Relaxed crystal structures

La3CuAl2O9 (P-3c1), relaxed in r2SCAN:
{"group": "P-3c1", "cell": {"a": 5.422, "c": 13.166}, "sites": [["La", "2a", 0, 0, 0.25], ["La", "4d", "1/3", "2/3", 0.9193], ["Cu", "2b", 0, 0, 0], ["Al", "4d", "1/3", "2/3", 0.1701], ["O", "6f", 0.5405, 0, 0.25], ["O", "12g", 0.8764, 0.6594, 0.9143]]}

La4CuAl3O12 (R-3c), relaxed in r2SCAN:
{"group": "R-3c", "cell": {"a": 10.817, "c": 13.148}, "sites": [["La", "6a", 0, 0, 0.25], ["La", "18e", 0.4994, 0, 0.25], ["Cu", "6b", 0, 0, 0], ["Al", "18d", 0.5, 0, 0], ["O", "18e", 0.2692, 0, 0.25], ["O", "18e", 0.7695, 0, 0.25], ["O", "36f", 0.27, 0.4963, 0.2518]]}

La4CuAl3O12 (P-1), relaxed in r2SCAN:
{"group": "P-1", "cell": {"a": 5.398, "b": 5.379, "c": 7.651, "alpha": 90.43, "beta": 89.94, "gamma": 90.07}, "sites": [["La", "2i", 0.0017, 0.4959, 0.2515], ["La", "2i", 0.5003, -0.0032, 0.251], ["Cu", "1a", 0, 0, 0], ["Al", "1e", 0.5, 0.5, 0], ["Al", "1b", 0, 0, 0.5], ["Al", "1h", 0.5, 0.5, 0.5], ["O", "2i", 0.2209, 0.2902, 0.9795], ["O", "2i", 0.7094, 0.2204, 0.0144], ["O", "2i", 0.0369, 0.0067, 0.2552], ["O", "2i", 0.7329, 0.7666, 0.4814], ["O", "2i", 0.233, 0.7325, 0.5134], ["O", "2i", 0.5323, 0.5048, 0.7496]]}

Nd4CuAl3O12 (P-1), relaxed in r2SCAN:
{"group": "P-1", "cell": {"a": 5.373, "b": 5.332, "c": 7.559, "alpha": 90.62, "beta": 89.99, "gamma": 90}, "sites": [["Nd", "2i", 0.9966, 0.4803, 0.2511], ["Nd", "2i", 0.5063, 0.9813, 0.2512], ["Cu", "1a", 0, 0, 0], ["Al", "1e", 0.5, 0.5, 0], ["Al", "1b", 0, 0, 0.5], ["Al", "1h", 0.5, 0.5, 0.5], ["O", "2i", 0.226, 0.2851, 0.9641], ["O", "2i", 0.7147, 0.2252, 0.0344], ["O", "2i", 0.0665, 0.007, 0.2555], ["O", "2i", 0.7576, 0.7414, 0.4672], ["O", "2i", 0.2575, 0.7578, 0.532], ["O", "2i", 0.5608, 0.4954, 0.7498]]}

La2NdCuAl2O9 (P-3c1), relaxed in r2SCAN:
{"group": "P-3c1", "cell": {"a": 5.408, "c": 13.11}, "sites": [["Nd", "2a", 0, 0, 0.25], ["La", "4d", "1/3", "2/3", 0.9184], ["Cu", "2b", 0, 0, 0], ["Al", "4d", "1/3", "2/3", 0.1703], ["O", "6f", 0.5501, 0, 0.25], ["O", "12g", 0.8801, 0.6615, 0.913]]}

La2NdCuAl2O9 (C2/c), relaxed in r2SCAN:
{"group": "I2/a", "cell": {"a": 22.76, "b": 5.413, "c": 5.366, "beta": 90.35}, "sites": [["Nd", "4e", 0.25, 0.4984, 0], ["La", "8f", 0.0837, 0.5021, -0.0033], ["Cu", "4a", 0, 0, 0], ["Al", "8f", 0.1689, -0.0017, -0.0007], ["O", "8f", 0.0861, 0.0532, -0.0008], ["O", "4e", 0.25, 0.944, 0], ["O", "8f", 0.9905, 0.237, 0.263], ["O", "8f", 0.1779, 0.2574, 0.2421], ["O", "8f", 0.1596, 0.7582, 0.2576]]}

La2NdCuAl2O9 (P2/c), relaxed in r2SCAN:
{"group": "P2/c", "cell": {"a": 22.83, "b": 5.397, "c": 5.36, "beta": 90.61}, "sites": [["La", "2e", 0, 0.7488, 0.25], ["La", "4g", 0.1696, 0.7502, 0.2416], ["Nd", "4g", 0.3356, 0.7503, 0.2449], ["La", "2f", 0.5, 0.7513, 0.25], ["Cu", "4g", 0.0854, 0.2502, 0.2468], ["Al", "4g", 0.2547, 0.2484, 0.2453], ["Al", "4g", 0.4171, 0.2497, 0.2477], ["O", "2e", 0, 0.2094, 0.25], ["O", "4g", 0.1719, 0.2962, 0.2447], ["O", "4g", 0.3357, 0.1994, 0.2473], ["O", "2f", 0.5, 0.294, 0.25], ["O", "4g", 0.0775, 0.469, 0.5278], ["O", "4g", 0.0922, 0.0308, 0.9656], ["O", "4g", 0.2624, 0.5174, 0.4783], ["O", "4g", 0.2465, 0.9811, 0.0145], ["O", "4g", 0.4088, 0.4862, 0.5115], ["O", "4g", 0.4247, 0.0148, 0.9834]]}

La4CuAl3O12 (P21/c), relaxed in r2SCAN:
{"group": "P2_1/c", "cell": {"a": 15.213, "b": 5.407, "c": 5.381, "beta": 90.3}, "sites": [["La", "4e", 0.1257, 0.5007, -0.0075], ["La", "4e", 0.3758, 0.4992, -0.0019], ["Cu", "2a", 0, 0, 0], ["Al", "4e", 0.2527, -0.0007, -0.0029], ["Al", "2b", 0.5, 0, 0], ["O", "4e", 0.1286, 0.0462, -0.0008], ["O", "4e", 0.3761, 0.9602, -0.001], ["O", "4e", 0.9876, 0.227, 0.2731], ["O", "4e", 0.2624, 0.2573, 0.2403], ["O", "4e", 0.2415, 0.757, 0.2545], ["O", "4e", 0.49, 0.2451, 0.2547]]}

La4CuAl3O12 (C2/c), relaxed in r2SCAN:
{"group": "C2/c", "cell": {"a": 10.75, "b": 10.775, "c": 7.653, "beta": 90.34}, "sites": [["La", "8f", 0.2492, 0.0007, 0.2472], ["La", "4e", 0, 0.2507, 0.25], ["La", "4e", 0, 0.7491, 0.25], ["Cu", "4a", 0, 0, 0], ["Al", "4b", 0, 0.5, 0], ["Al", "4c", 0.25, 0.25, 0], ["Al", "4d", 0.25, 0.25, 0.5], ["O", "4e", 0, 0.0168, 0.25], ["O", "4e", 0, 0.5091, 0.25], ["O", "8f", 0.2471, 0.2381, 0.2499], ["O", "8f", 0.1432, 0.1121, 0.9842], ["O", "8f", 0.1122, 0.8569, 0.0155], ["O", "8f", 0.1388, 0.611, 0.9912], ["O", "8f", 0.111, 0.3611, 0.0084]]}
